Relaxed structures from a DFT study of HF adsorbed on fluorinated α-Al2O3(0001), with 5.1 terminal F and 5.1 bridging F per nm²

They can include metastable forms and reference structures, such as a clean host or a free molecule. Learned potentials proposed many of the starting structures, and made any amorphous part.

A slab (Al56F29HO70), relaxed in r2SCAN+rVV10 with the first 42 atoms held:
156
Lattice="12.5758 0 0 -6.2879 10.891 0 0 0 28" pbc="T T F"
F 8.126 1.446 5.001
F 3.639 3.002 5.001
F -0.848 4.56 5
F 7.23 6.113 5.001
F 2.74 7.672 5
F -1.755 9.225 5
F 6.331 10.783 5
Al 0.031 0.167 6.603
Al 8.114 1.724 6.604
Al 3.624 3.28 6.603
Al -0.867 4.836 6.604
Al 7.217 6.391 6.604
Al 2.726 7.947 6.604
Al -1.766 9.503 6.603
F 8.436 0.029 7.319
F 3.944 1.585 7.319
F -0.547 3.14 7.318
F 7.538 4.697 7.318
F 3.046 6.253 7.318
F -1.444 7.808 7.318
F 6.639 9.364 7.318
O 11.106 0.622 7.385
O 1.325 1.072 7.357
O 6.614 2.178 7.385
O 9.409 2.628 7.357
O 2.123 3.734 7.385
O 4.918 4.184 7.357
O -2.368 5.29 7.385
O 0.427 5.74 7.357
O 5.716 6.846 7.385
O -4.065 7.295 7.357
O 1.225 8.402 7.385
O 4.02 8.852 7.357
O -3.267 9.957 7.385
O -0.472 10.407 7.357
Al 5.508 1.033 8.221
Al 1.017 2.589 8.221
Al 9.102 4.145 8.221
Al 4.61 5.701 8.221
Al 0.118 7.257 8.221
Al -4.372 8.813 8.221
Al 3.712 10.369 8.221
Al 2.664 0.47 8.541
Al 10.749 2.029 8.539
Al 6.256 3.584 8.542
Al 1.762 5.136 8.546
Al -2.728 6.692 8.545
Al 5.359 8.248 8.54
Al 0.865 9.803 8.543
O 4.291 0.11 9.468
O 6.814 0.527 9.487
O 9.613 0.898 9.464
O -0.202 1.665 9.469
O 2.323 2.082 9.489
O 5.12 2.456 9.468
O 7.882 3.221 9.463
O 10.409 3.635 9.487
O 0.626 4.01 9.472
O 3.391 4.777 9.47
O 5.915 5.196 9.487
O 8.713 5.566 9.467
O -1.101 6.334 9.47
O 1.423 6.748 9.489
O 4.221 7.125 9.469
O 6.98 7.895 9.46
O -3.065 8.309 9.481
O -0.27 8.678 9.472
O 2.493 9.441 9.47
O 5.015 9.86 9.489
O -4.762 10.238 9.467
Al 0.015 0.01 10.291
Al 8.104 1.569 10.279
Al 3.61 3.123 10.297
Al -0.889 4.679 10.309
Al 7.204 6.24 10.302
Al 2.708 7.782 10.293
Al -1.784 9.341 10.298
Al 5.374 1.032 10.817
Al 0.886 2.589 10.819
Al 8.968 4.148 10.829
Al 4.486 5.694 10.823
Al -0.027 7.248 10.831
Al -4.503 8.812 10.816
Al 3.581 10.361 10.812
O 8.353 0.129 11.643
O 11.156 0.507 11.629
O 6.658 2.075 11.63
O 9.185 2.483 11.641
O 2.172 3.625 11.632
O 7.453 4.802 11.64
O -2.309 5.17 11.628
O 5.767 6.733 11.634
O 8.283 7.173 11.621
O 1.274 8.291 11.635
O -3.218 9.855 11.627
O -0.693 10.265 11.647
O 1.105 0.931 11.65
O 3.867 1.696 11.653
O -0.623 3.247 11.662
O 4.7 4.039 11.656
O 0.206 5.594 11.656
O 2.969 6.361 11.652
O -1.536 7.912 11.664
O 3.799 8.712 11.663
O 6.558 9.476 11.651
Al 2.734 0.569 12.581
Al 10.818 2.124 12.565
Al 6.342 3.692 12.598
Al 1.825 5.234 12.579
Al -2.697 6.773 12.626
Al 5.437 8.334 12.574
Al 0.923 9.898 12.568
Al 12.477 0.002 12.88
Al 7.955 1.566 12.856
Al 3.483 3.12 12.889
Al -1.042 4.668 12.916
Al 7.105 6.223 12.906
Al 2.583 7.774 12.886
Al -1.916 9.336 12.888
O 6.88 0.412 13.731
F 9.551 0.997 13.72
O 2.373 1.978 13.738
O 5.971 5.088 13.741
F 8.671 5.777 13.672
O 1.479 6.642 13.739
O -0.425 1.504 13.766
F 5.047 2.565 13.814
O 7.678 3.05 13.791
O 10.457 3.498 13.77
F 0.55 4.118 13.813
O 3.173 4.632 13.765
O -1.307 6.191 13.775
F 4.149 7.238 13.804
O 6.761 7.751 13.759
O -3.015 8.223 13.752
F -0.335 8.798 13.797
O 2.274 9.287 13.784
O 5.08 9.751 13.755
F -4.831 10.349 13.797
O -2.207 10.861 13.76
Al 3.567 10.229 14.429
Al 5.376 0.873 14.505
Al 0.866 2.425 14.506
Al 4.47 5.54 14.512
Al -0.022 7.1 14.515
Al -4.521 8.642 14.527
Al 9.009 3.682 14.769
F 9.231 2.284 16.008
F 8.837 4.785 15.97
F 3.476 10.858 15.997
F 5.418 1.125 16.116
H 9.473 1.31 16.052
F 0.803 2.661 16.119
F 4.426 5.833 16.115
F 0.004 7.409 16.116
F -4.593 8.97 16.122

A slab (Al56F29HO70), relaxed in r2SCAN+rVV10 with the first 42 atoms held:
156
Lattice="12.5758 0 0 -6.2879 10.891 0 0 0 28" pbc="T T F"
F 8.126 1.446 5.001
F 3.639 3.002 5.001
F -0.848 4.56 5
F 7.23 6.113 5.001
F 2.74 7.672 5
F -1.755 9.225 5
F 6.331 10.783 5
Al 0.031 0.167 6.603
Al 8.114 1.724 6.604
Al 3.624 3.28 6.603
Al -0.867 4.836 6.604
Al 7.217 6.391 6.604
Al 2.726 7.947 6.604
Al -1.766 9.503 6.603
F 8.436 0.029 7.319
F 3.944 1.585 7.319
F -0.547 3.14 7.318
F 7.538 4.697 7.318
F 3.046 6.253 7.318
F -1.444 7.808 7.318
F 6.639 9.364 7.318
O 11.106 0.622 7.385
O 1.325 1.072 7.357
O 6.614 2.178 7.385
O 9.409 2.628 7.357
O 2.123 3.734 7.385
O 4.918 4.184 7.357
O -2.368 5.29 7.385
O 0.427 5.74 7.357
O 5.716 6.846 7.385
O -4.065 7.295 7.357
O 1.225 8.402 7.385
O 4.02 8.852 7.357
O -3.267 9.957 7.385
O -0.472 10.407 7.357
Al 5.508 1.033 8.221
Al 1.017 2.589 8.221
Al 9.102 4.145 8.221
Al 4.61 5.701 8.221
Al 0.118 7.257 8.221
Al -4.372 8.813 8.221
Al 3.712 10.369 8.221
Al 2.661 0.468 8.541
Al 10.749 2.026 8.543
Al 6.258 3.584 8.54
Al 1.764 5.14 8.54
Al -2.732 6.692 8.546
Al 5.358 8.249 8.545
Al 0.868 9.804 8.541
O 4.29 0.108 9.464
O 6.815 0.526 9.488
O 9.615 0.903 9.472
O -0.202 1.664 9.473
O 2.321 2.079 9.482
O 5.124 2.455 9.46
O 7.883 3.221 9.471
O 10.407 3.637 9.488
O 0.624 4.011 9.465
O 3.392 4.777 9.461
O 5.916 5.192 9.49
O 8.707 5.565 9.475
O -1.103 6.333 9.467
O 1.421 6.752 9.485
O 4.223 7.124 9.465
O 6.982 7.889 9.473
O -3.069 8.302 9.486
O -0.272 8.679 9.466
O 2.492 9.451 9.462
O 5.019 9.868 9.49
O -4.762 10.234 9.471
Al 0.018 0.005 10.307
Al 8.102 1.566 10.297
Al 3.612 3.12 10.272
Al -0.886 4.679 10.291
Al 7.195 6.234 10.316
Al 2.712 7.797 10.295
Al -1.785 9.342 10.291
Al 5.386 1.026 10.812
Al 0.881 2.585 10.815
Al 8.959 4.142 10.826
Al 4.478 5.702 10.823
Al -0.011 7.258 10.818
Al -4.518 8.802 10.829
Al 3.588 10.371 10.823
O 3.871 1.694 11.623
O 6.666 2.067 11.629
O 2.166 3.63 11.611
O 4.697 4.04 11.643
O -2.328 5.179 11.631
O 0.198 5.596 11.644
O 2.958 6.369 11.62
O 5.768 6.724 11.638
O 1.273 8.296 11.629
O 3.796 8.727 11.634
O -3.218 9.843 11.622
O -0.691 10.261 11.647
O 8.361 0.142 11.65
O 11.161 0.526 11.654
O 1.104 0.93 11.653
O 9.19 2.489 11.656
O -0.624 3.248 11.662
O 7.449 4.8 11.678
O 8.284 7.147 11.657
O -1.525 7.915 11.651
O 6.552 9.47 11.669
Al 2.745 0.564 12.55
Al 1.836 5.257 12.549
Al 10.816 2.127 12.596
Al 6.316 3.667 12.595
Al -2.673 6.794 12.575
Al 5.395 8.332 12.622
Al 0.941 9.9 12.573
Al 3.486 3.13 12.843
Al 12.47 0.007 12.91
Al 7.976 1.557 12.888
Al -1.023 4.678 12.883
Al 7.029 6.21 12.929
Al 2.602 7.785 12.894
Al -1.91 9.333 12.884
O 6.867 0.415 13.733
O 2.409 1.97 13.691
O 10.457 3.533 13.745
O 3.146 4.641 13.727
O 1.468 6.646 13.719
F 4.162 7.282 13.694
O -3.019 8.198 13.734
O -2.215 10.851 13.748
F 9.55 1.017 13.802
O -0.378 1.538 13.816
F 5.054 2.552 13.764
O 7.663 3.064 13.773
F 0.534 4.131 13.814
O 5.929 5.049 13.793
F 8.619 5.67 13.826
O -1.328 6.189 13.758
O 6.769 7.741 13.777
F -0.35 8.79 13.812
O 2.272 9.304 13.762
O 5.07 9.774 13.757
F -4.828 10.35 13.809
Al 5.363 0.865 14.498
Al 0.945 2.472 14.472
Al 8.95 3.98 14.519
Al -0.029 7.096 14.501
Al -4.518 8.652 14.517
Al 3.561 10.199 14.529
Al 4.436 5.349 14.698
F 1.447 2.948 15.995
F 4.012 3.791 15.969
F 4.436 6.329 16.013
F 5.309 1.141 16.104
H 3.1 3.511 16.072
F 8.948 4.221 16.131
F -0.037 7.315 16.116
F -4.51 8.951 16.12
F 3.528 10.526 16.125
